Relaxed surfaces of VGaGe (Fdd2)

Miller indices refer to the conventional cell with roughly a = 4.9 Å, b = 8.5 Å, c = 8.3 Å. A slab's termination, or an adsorbate's site, needn't be the most stable one. Unless it was free, the lattice is the bulk crystal's, which may come from another functional.

A (110) slab (16 Ga, 16 Ge and 16 V atoms), relaxed in RPBE with the first 24 atoms held:
48
Lattice="8.4554 0 0 0.0006 10.0293 0 0 0 21.0467" pbc="T T F"
Ge 1.471 1.238 9.442
V 4.226 1.238 9.442
Ga 7.011 1.238 9.442
V 2.112 3.745 9.442
Ga 4.898 3.745 9.442
Ge 7.813 3.745 9.442
Ge 1.471 6.252 9.442
V 4.226 6.252 9.442
Ga 7.012 6.252 9.442
V 2.113 8.76 9.442
Ga 4.898 8.76 9.442
Ge 7.813 8.76 9.442
Ga 2.784 2.475 11.604
Ge 5.699 2.475 11.604
V 8.454 2.475 11.605
Ga 0.67 4.983 11.604
Ge 3.585 4.983 11.604
V 6.34 4.983 11.604
Ga 2.784 7.49 11.604
Ge 5.699 7.49 11.604
V 8.454 7.49 11.605
Ga 0.67 9.997 11.604
Ge 3.585 9.997 11.604
V 6.34 9.997 11.604
Ga 2.537 0.196 7.192
Ge 5.811 0.155 7.208
Ga 0.623 2.533 7.152
Ga 2.537 5.211 7.192
Ge 5.811 5.17 7.208
Ga 0.623 7.548 7.152
Ge 3.809 2.631 7.252
Ge 3.81 7.646 7.252
V 8.379 0.018 7.425
V 6.423 2.623 7.396
V 8.379 5.033 7.425
V 6.423 7.637 7.396
V 4.153 3.695 13.621
V 4.153 8.71 13.621
V 2.196 1.09 13.651
V 2.196 6.105 13.651
Ge 8.039 1.082 13.796
Ge 1.585 3.558 13.838
Ge 8.039 6.096 13.796
Ge 1.585 8.572 13.838
Ga 4.852 1.18 13.895
Ga 6.767 3.517 13.854
Ga 4.853 6.194 13.895
Ga 6.767 8.532 13.854

A (110) slab with H added as an adsorbate (16 Ga, 16 Ge, 1 H and 16 V atoms), relaxed in RPBE with the first 24 atoms held:
49
Lattice="8.4554 0 0 0.0006 10.0293 0 0 0 21.0467" pbc="T T F"
Ga 2.537 0.196 5.942
Ga 0.623 2.533 5.902
Ga 2.537 5.211 5.942
Ga 0.623 7.548 5.902
Ge 5.811 0.155 5.958
Ge 3.809 2.631 6.002
Ge 5.811 5.17 5.958
Ge 3.81 7.646 6.002
V 6.423 2.623 6.146
V 6.423 7.637 6.146
V 8.379 0.018 6.175
V 8.379 5.033 6.175
Ge 1.471 1.238 8.192
V 4.226 1.238 8.192
Ga 7.011 1.238 8.192
V 2.112 3.745 8.192
Ga 4.898 3.745 8.192
Ge 7.813 3.745 8.192
Ge 1.471 6.252 8.192
V 4.226 6.252 8.192
Ga 7.012 6.252 8.192
V 2.113 8.76 8.192
Ga 4.898 8.76 8.192
Ge 7.813 8.76 8.192
Ge 3.578 0.02 10.319
Ga 2.775 2.513 10.329
Ge 3.602 5.021 10.309
Ga 2.804 7.513 10.341
Ge 5.704 7.498 10.349
Ge 5.68 2.471 10.378
V 8.4 2.539 10.424
Ga 0.687 4.999 10.37
V 6.39 5 10.44
V 8.424 7.542 10.422
Ga 0.688 10.001 10.385
V 6.356 10.024 10.477
V 4.172 8.744 12.342
V 2.195 1.09 12.396
Ge 1.429 3.494 12.491
V 3.988 3.833 12.453
V 2.354 6.009 12.477
Ge 8.014 1.048 12.583
Ge 8.118 6.1 12.625
Ga 5.015 6.275 12.591
Ge 1.597 8.511 12.563
Ga 4.804 1.25 12.673
Ga 6.653 3.485 12.691
Ga 6.794 8.534 12.657
H 3.38 5.043 13.639

A (110) slab with H added as an adsorbate (16 Ga, 16 Ge, 1 H and 16 V atoms), relaxed in RPBE with the first 24 atoms held:
49
Lattice="8.4554 0 0 0.0006 10.0293 0 0 0 21.0467" pbc="T T F"
Ga 2.537 0.196 5.942
Ga 0.623 2.533 5.902
Ga 2.537 5.211 5.942
Ga 0.623 7.548 5.902
Ge 5.811 0.155 5.958
Ge 3.809 2.631 6.002
Ge 5.811 5.17 5.958
Ge 3.81 7.646 6.002
V 6.423 2.623 6.146
V 6.423 7.637 6.146
V 8.379 0.018 6.175
V 8.379 5.033 6.175
Ge 1.471 1.238 8.192
V 4.226 1.238 8.192
Ga 7.011 1.238 8.192
V 2.112 3.745 8.192
Ga 4.898 3.745 8.192
Ge 7.813 3.745 8.192
Ge 1.471 6.252 8.192
V 4.226 6.252 8.192
Ga 7.012 6.252 8.192
V 2.113 8.76 8.192
Ga 4.898 8.76 8.192
Ge 7.813 8.76 8.192
Ge 3.585 0.031 10.344
Ga 2.781 2.536 10.326
Ge 3.599 5.046 10.32
Ga 2.789 7.54 10.324
Ge 5.678 2.469 10.373
Ga 0.702 4.984 10.361
Ge 5.681 7.475 10.381
V 8.45 7.532 10.424
Ga 0.693 9.999 10.352
V 8.432 2.525 10.46
V 6.371 4.997 10.466
V 6.358 10.017 10.478
V 2.104 1.171 12.379
V 4.136 3.74 12.352
V 2.195 6.151 12.389
V 4.211 8.782 12.418
Ge 7.957 0.973 12.528
Ge 1.583 3.633 12.587
Ge 8.049 6.022 12.561
Ga 6.799 8.45 12.626
Ge 1.626 8.629 12.565
Ga 4.757 1.241 12.695
Ga 6.734 3.482 12.664
Ga 4.837 6.227 12.668
H 5.045 9.68 13.676

A (110) slab with N added as an adsorbate (16 Ga, 16 Ge, 1 N and 16 V atoms), relaxed in RPBE with the first 24 atoms held:
49
Lattice="8.4554 0 0 0.0006 10.0293 0 0 0 21.0467" pbc="T T F"
Ga 2.537 0.196 5.942
Ga 0.623 2.533 5.902
Ga 2.537 5.211 5.942
Ga 0.623 7.548 5.902
Ge 5.811 0.155 5.958
Ge 3.809 2.631 6.002
Ge 5.811 5.17 5.958
Ge 3.81 7.646 6.002
V 6.423 2.623 6.146
V 6.423 7.637 6.146
V 8.379 0.018 6.175
V 8.379 5.033 6.175
Ge 1.471 1.238 8.192
V 4.226 1.238 8.192
Ga 7.011 1.238 8.192
V 2.112 3.745 8.192
Ga 4.898 3.745 8.192
Ge 7.813 3.745 8.192
Ge 1.471 6.252 8.192
V 4.226 6.252 8.192
Ga 7.012 6.252 8.192
V 2.113 8.76 8.192
Ga 4.898 8.76 8.192
Ge 7.813 8.76 8.192
Ge 3.567 0.021 10.312
Ge 5.692 2.477 10.319
Ge 3.596 5.05 10.308
Ga 2.79 7.527 10.332
Ga 2.794 2.521 10.353
V 8.411 2.527 10.44
Ga 0.692 4.978 10.395
Ge 5.714 7.468 10.355
V 8.447 7.526 10.359
Ga 0.656 10.012 10.405
V 6.355 4.992 10.48
V 6.339 10.003 10.476
V 4.208 3.772 12.309
V 2.242 6.092 12.409
V 4.143 8.873 12.443
V 2.359 1.078 12.535
Ge 1.425 8.464 12.469
Ge 1.615 3.546 12.599
Ga 6.846 3.564 12.641
Ge 8.076 6.099 12.622
Ga 6.804 8.45 12.631
Ge 8.123 1.145 12.688
Ga 5.177 1.329 12.654
Ga 4.847 6.271 12.679
N 3.681 0.238 13.517

A (110) slab with N added as an adsorbate (16 Ga, 16 Ge, 1 N and 16 V atoms), relaxed in RPBE with the first 24 atoms held:
49
Lattice="8.4554 0 0 0.0006 10.0293 0 0 0 21.0467" pbc="T T F"
Ga 2.537 0.196 5.942
Ga 0.623 2.533 5.902
Ga 2.537 5.211 5.942
Ga 0.623 7.548 5.902
Ge 5.811 0.155 5.958
Ge 3.809 2.631 6.002
Ge 5.811 5.17 5.958
Ge 3.81 7.646 6.002
V 6.423 2.623 6.146
V 6.423 7.637 6.146
V 8.379 0.018 6.175
V 8.379 5.033 6.175
Ge 1.471 1.238 8.192
V 4.226 1.238 8.192
Ga 7.011 1.238 8.192
V 2.112 3.745 8.192
Ga 4.898 3.745 8.192
Ge 7.813 3.745 8.192
Ge 1.471 6.252 8.192
V 4.226 6.252 8.192
Ga 7.012 6.252 8.192
V 2.113 8.76 8.192
Ga 4.898 8.76 8.192
Ge 7.813 8.76 8.192
Ga 0.649 0.033 10.314
Ge 3.559 0.005 10.349
Ga 2.773 2.53 10.349
Ga 0.746 5.002 10.341
Ge 3.664 5.05 10.339
Ga 2.79 7.521 10.324
Ge 5.664 2.442 10.393
V 8.396 2.585 10.433
Ge 5.668 7.455 10.428
V 8.428 7.551 10.434
V 6.437 4.953 10.46
V 6.362 10.002 10.453
V 2.158 1.116 12.418
V 4.181 3.732 12.353
Ge 1.326 8.715 12.438
V 2.361 6.171 12.491
V 4.121 8.588 12.451
Ge 8.014 1.119 12.566
Ge 1.622 3.584 12.619
Ge 8.132 5.937 12.587
Ga 6.814 8.508 12.65
Ga 4.802 1.159 12.661
Ga 6.724 3.423 12.708
Ga 5.165 6.046 12.855
N 3.488 7.205 13.467

A (110) slab (16 Ga, 16 Ge and 16 V atoms), relaxed in RPBE with the first 24 atoms held:
48
Lattice="8.4554 0 0 0.0006 10.0293 0 0 0 21.0467" pbc="T T F"
Ga 2.537 0.196 5.942
Ga 0.623 2.533 5.902
Ga 2.537 5.211 5.942
Ga 0.623 7.548 5.902
Ge 5.811 0.155 5.958
Ge 3.809 2.631 6.002
Ge 5.811 5.17 5.958
Ge 3.81 7.646 6.002
V 6.423 2.623 6.146
V 6.423 7.637 6.146
V 8.379 0.018 6.175
V 8.379 5.033 6.175
Ge 1.471 1.238 8.192
V 4.226 1.238 8.192
Ga 7.011 1.238 8.192
V 2.112 3.745 8.192
Ga 4.898 3.745 8.192
Ge 7.813 3.745 8.192
Ge 1.471 6.252 8.192
V 4.226 6.252 8.192
Ga 7.012 6.252 8.192
V 2.113 8.76 8.192
Ga 4.898 8.76 8.192
Ge 7.813 8.76 8.192
Ge 3.596 0.037 10.324
Ga 2.787 2.536 10.329
Ge 3.59 5.051 10.324
Ga 2.787 7.551 10.33
Ge 5.681 2.461 10.395
V 8.432 2.542 10.434
Ga 0.686 5.001 10.384
Ge 5.681 7.478 10.394
V 8.43 7.558 10.436
Ga 0.69 10.016 10.379
V 6.362 4.994 10.461
V 6.368 10.01 10.457
V 2.21 1.136 12.398
V 4.16 3.74 12.352
V 2.206 6.151 12.398
V 4.156 8.756 12.354
Ge 8.05 1.075 12.585
Ge 1.598 3.6 12.584
Ge 8.051 6.096 12.59
Ge 1.592 8.615 12.582
Ga 4.842 1.215 12.682
Ga 6.759 3.493 12.659
Ga 4.838 6.232 12.678
Ga 6.753 8.514 12.661
